Relaxed crystal structures

Pb3SnO8 (P3221), relaxed in r2SCAN:
{"group": "P3_221", "cell": {"a": 10.376, "c": 6.345}, "sites": [["Pb", "3a", 0.296, 0, "2/3"], ["Pb", "6c", 0.2089, 0.7117, 0.0241], ["Sn", "3a", 0.8042, 0, "2/3"], ["O", "6c", 0.0047, 0.69, 0.0884], ["O", "6c", 0.003, 0.1748, 0.0716], ["O", "6c", 0.1758, 0.5014, 0.4203], ["O", "6c", 0.1668, 0.5, 0.9508]]}

ZrO2 (P6222), no spin, relaxed in r2SCAN:
{"group": "P6_222", "cell": {"a": 6.208, "c": 6.814}, "sites": [["Zr", "3c", 0.5, 0, 0], ["O", "6j", 0.2149, 0.4298, 0.5]]}

Pb3SiO8 (P3221), relaxed in r2SCAN:
{"group": "P3_221", "cell": {"a": 7.985, "c": 8.164}, "sites": [["Pb", "3a", 0.1969, 0, "2/3"], ["Pb", "6c", 0.3018, 0.8067, 0.0305], ["Si", "3a", 0.7946, 0, "2/3"], ["O", "6c", 0.0177, 0.7075, 0.1609], ["O", "6c", -0.0236, 0.1407, 0.0544], ["O", "6c", 0.1979, 0.4801, 0.423], ["O", "6c", 0.1264, 0.5007, 0.9642]]}

SnGe3O8 (P3221), relaxed in r2SCAN:
{"group": "P3_221", "cell": {"a": 10.126, "c": 5.836}, "sites": [["Ge", "3a", 0.2795, 0, "2/3"], ["Ge", "6c", 0.223, 0.7178, -0.0305], ["Sn", "3a", 0.7659, 0, "2/3"], ["O", "6c", 0.045, 0.6814, 0.0649], ["O", "6c", 0.0348, 0.1996, 0.0919], ["O", "6c", 0.1571, 0.4567, 0.4023], ["O", "6c", 0.2057, 0.5461, 0.8778]]}

Sn3SiO8 (P3221), relaxed in r2SCAN:
{"group": "P3_221", "cell": {"a": 10.321, "c": 6.073}, "sites": [["Sn", "3a", 0.2727, 0, "2/3"], ["Sn", "6c", 0.2224, 0.7311, 0.0484], ["Si", "3a", 0.7966, 0, "2/3"], ["O", "6c", 0.0361, 0.7231, 0.1205], ["O", "6c", 0.0451, 0.1873, 0.0767], ["O", "6c", 0.1584, 0.4644, 0.4425], ["O", "6c", 0.1772, 0.53, 0.968]]}

SnO2 (P3221), relaxed in r2SCAN:
{"group": "P3_221", "cell": {"a": 5.278, "c": 6.246}, "sites": [["Sn", "3a", 0.4305, 0, "2/3"], ["O", "6c", 0.3816, 0.3292, 0.747]]}

TiO2 (P3221), relaxed in r2SCAN:
{"group": "P3_221", "cell": {"a": 5.554, "c": 6.051}, "sites": [["Ti", "3a", 0.4653, 0, "2/3"], ["O", "6c", 0.4186, 0.2731, 0.7852]]}

SnGe2O6 (C2), relaxed in r2SCAN:
{"group": "C2", "cell": {"a": 9.174, "b": 4.937, "c": 5.851, "beta": 90.07}, "sites": [["Sn", "2a", 0, 0.445, 0], ["Ge", "4c", 0.2747, 0.2812, 0.3408], ["O", "4c", 0.1543, 0.213, 0.1163], ["O", "4c", 0.4465, 0.174, 0.2569], ["O", "4c", 0.2841, 0.628, 0.4039]]}

SnO2 (P3221), relaxed in HSEsol:
{"group": "P3_221", "cell": {"a": 5.352, "c": 6.228}, "sites": [["Sn", "3a", 0.4375, 0, "2/3"], ["O", "6c", 0.3915, 0.321, 0.7504]]}
